Relaxed surfaces of RbGa3Te4 (Cm)

Miller indices refer to the conventional cell with roughly a = 15.3 Å, b = 4.2 Å, c = 11.0 Å, beta = 127.2°. A slab's termination, or an adsorbate's site, needn't be the most stable one. Unless it was free, the lattice is the bulk crystal's, which may come from another functional.

A (001) slab (12 Ga, 4 Rb and 16 Te atoms), relaxed in r2SCAN+rVV10 with the first 18 atoms held:
32
Lattice="7.762 0 0 2.2243 8.0069 0 0 0 33.4851" pbc="T T F"
Ga 3.471 1.192 12.552
Ga 4.583 5.196 12.552
Ga 7.402 0.1 12.967
Ga 8.514 4.103 12.967
Te 1.45 1.753 14.148
Te 2.562 5.757 14.148
Te 5.262 0.695 14.274
Te 6.374 4.698 14.274
Rb 4.206 3.144 16.743
Rb 5.318 7.148 16.743
Te 6.86 0.251 17.836
Te 7.972 4.254 17.836
Ga 7.833 2.136 19.385
Ga 8.945 6.14 19.385
Te 2.71 1.403 19.684
Te 3.822 5.407 19.684
Ga 3.364 3.378 21.344
Ga 4.476 7.381 21.344
Rb 5.807 4.887 8.274
Te 9.282 6.031 9.032
Te 8.063 2.085 9.072
Ga 1.353 3.929 10.599
Ga 2.394 7.962 10.585
Te 3.962 3.199 10.907
Te 5.038 7.239 10.903
Ga 7.232 2.317 21.726
Ga 8.37 6.288 21.734
Te 1.301 3.94 22.899
Te 2.419 7.967 22.884
Te 5.115 2.79 23.104
Te 6.285 6.963 23.092
Rb 3.817 5.421 25.016

A (20-1) slab (12 Ga, 4 Rb and 16 Te atoms), relaxed in r2SCAN+rVV10 with the first 10 atoms held:
32
Lattice="8.3101 0 0 2.0775 8.8194 0 0 0 30.8119" pbc="T T F"
Te 4.155 7.759 12.927
Te 8.31 7.759 12.927
Te 4.155 2.342 14.663
Te 8.31 2.342 14.663
Ga 2.078 0.695 14.894
Ga 6.233 0.695 14.894
Rb 2.078 5.351 15.406
Rb 6.233 5.351 15.406
Te 4.155 7.943 16.881
Te 8.31 7.943 16.881
Rb 8.433 5.512 9.034
Te 2.815 8.195 9.069
Te 5.57 7.871 9.153
Ga 0.105 0.107 11.55
Ga 4.078 0.064 11.531
Te 2.096 4.012 11.537
Te 6.231 4.003 11.462
Ga 4.17 2.467 11.95
Ga 8.304 2.501 11.99
Te 8.34 4.362 18.632
Te 4.168 4.562 18.672
Ga 2.231 0.58 19.008
Ga 6.109 0.585 19.033
Ga 2.189 2.992 19.312
Ga 6.167 3.006 19.315
Te 6.234 8.265 20.431
Te 2.107 8.498 20.413
Ga 8.332 1.853 21.762
Rb 8.368 5.892 21.981
Te 2.252 3 22.114
Te 6.121 3.032 22.111
Ga 4.189 0.908 22.942

A (31-2) slab (24 Ga, 8 Rb and 32 Te atoms), relaxed in r2SCAN+rVV10 with the first 20 atoms held:
64
Lattice="9.7354 0 0 1.6027 18.0506 0 0 0 28.3607" pbc="T T F"
Te 5.734 3.508 12.67
Te 6.536 12.534 12.67
Te 2.899 0.137 13.101
Te 3.7 9.162 13.101
Te 8.598 0.408 13.715
Te 9.399 9.433 13.715
Ga 0.763 4.125 14.004
Ga 1.564 13.15 14.004
Ga 1.192 1.73 14.191
Rb 6.315 6.875 14.169
Ga 1.993 10.755 14.191
Rb 7.116 15.901 14.169
Ga 6.986 2.266 14.662
Ga 7.788 11.291 14.662
Te 2.426 5.931 14.939
Te 3.227 14.956 14.939
Te 8.395 4.229 15.779
Te 9.196 13.254 15.779
Te 5.559 0.857 16.21
Te 6.36 9.882 16.21
Rb 7.838 7.259 7.644
Te 7.193 12.877 8.755
Te 6.375 4.299 8.886
Te 4.464 11.856 9.455
Te 3.151 2.622 9.631
Te 0.929 8.449 9.557
Te 1.593 17.418 9.621
Ga 2.318 10.482 10.414
Ga 1.711 0.842 10.64
Te 7.555 17.504 10.742
Ga 7.776 3.408 10.809
Te 6.745 8.452 10.829
Rb 3.367 6.026 10.935
Ga 8.575 12.27 10.887
Ga 8.098 0.951 10.998
Ga 8.966 9.845 11.026
Rb 4.058 15.024 11.008
Ga 4.604 1.492 11.475
Ga 5.325 10.49 11.529
Te 9.435 5.178 11.899
Te 10.189 14.152 11.86
Te 1.535 1.11 16.764
Te 2.284 10.154 16.755
Rb 10.147 16.655 17.053
Ga 3.219 4.957 17.195
Ga 4.037 13.904 17.159
Rb 9.436 7.644 17.29
Ga 3.684 2.512 17.428
Ga 4.468 11.456 17.438
Ga 9.784 3.025 17.848
Ga 6.105 4.257 17.819
Ga 10.535 12.048 17.847
Ga 6.868 13.23 17.836
Te 5.998 15.617 17.914
Te 5.184 6.583 18.006
Ga 6.324 1.921 18.635
Ga 7.094 10.898 18.697
Te 1.358 4.885 19.047
Te 2.132 13.97 18.988
Te 8.6 1.533 19.664
Te 9.379 10.662 19.722
Te 4.886 10.675 19.908
Te 4.152 1.843 19.965
Rb 3.507 17.116 20.154

A (100) slab (9 Ga, 3 Rb and 12 Te atoms), relaxed in r2SCAN+rVV10 with the first 13 atoms held:
24
Lattice="4.1551 0 0 0 11.1095 0 0 0 33.2108" pbc="T T F"
Ga 0 2.842 12.819
Te 2.078 4.333 13.423
Ga 2.078 10.665 13.869
Te 2.078 8.166 14.288
Te 0 0.932 14.803
Ga 2.078 7.842 16.844
Te 0 6.112 17.152
Rb 2.078 2.663 17.374
Ga 2.078 9.381 18.738
Te 0 10.871 19.342
Ga 0 6.094 19.788
Te 0 3.595 20.207
Te 2.078 7.47 20.722
Te 0 1.751 8.305
Ga 0 4.208 8.642
Te 2.078 5.762 8.697
Ga 0 1.349 10.887
Te 2.078 10.733 11.211
Rb 0 7.015 11.65
Ga 0 3.229 22.824
Rb 0 9.833 23.033
Te 2.078 1.791 23.576
Ga 0 5.41 23.976
Te 2.078 6.766 24.832

A (111) slab (12 Ga, 4 Rb and 16 Te atoms), relaxed in r2SCAN+rVV10 with the first 13 atoms held:
32
Lattice="7.762 0 0 -2.3313 10.5448 0 0 0 28.47" pbc="T T F"
Te 0.593 4.06 11.862
Rb 2.089 0.646 12.035
Te 1.925 8.275 12.102
Ga 0.134 6.564 12.638
Ga 4.066 7.514 13.319
Te 4.742 3.156 13.844
Te 4.763 9.796 14.626
Ga 4.604 5.616 14.755
Te -0.52 6.27 15.2
Rb 0.977 2.856 15.373
Te 0.813 10.485 15.44
Ga -0.978 8.774 15.976
Ga 2.954 9.724 16.657
Te -0.844 4.736 7.949
Te 1.825 1.736 8.44
Te 3.141 5.88 8.408
Ga 7.097 2.199 8.635
Rb 0.908 8.728 8.726
Ga 1.42 4.254 9.338
Ga 5.156 5.328 9.95
Te 5.639 1.067 10.34
Te 5.894 7.578 11.193
Ga 5.614 3.507 11.48
Te 3.539 5.33 17.092
Te 6.091 1.382 17.946
Ga 3.429 7.811 18.049
Te -1.648 8.323 18.48
Ga 0.533 0.38 18.768
Rb 0.418 5.041 19.447
Te 2.332 1.801 19.62
Te 2.281 8.05 20.297
Ga 4.762 0.37 20.679
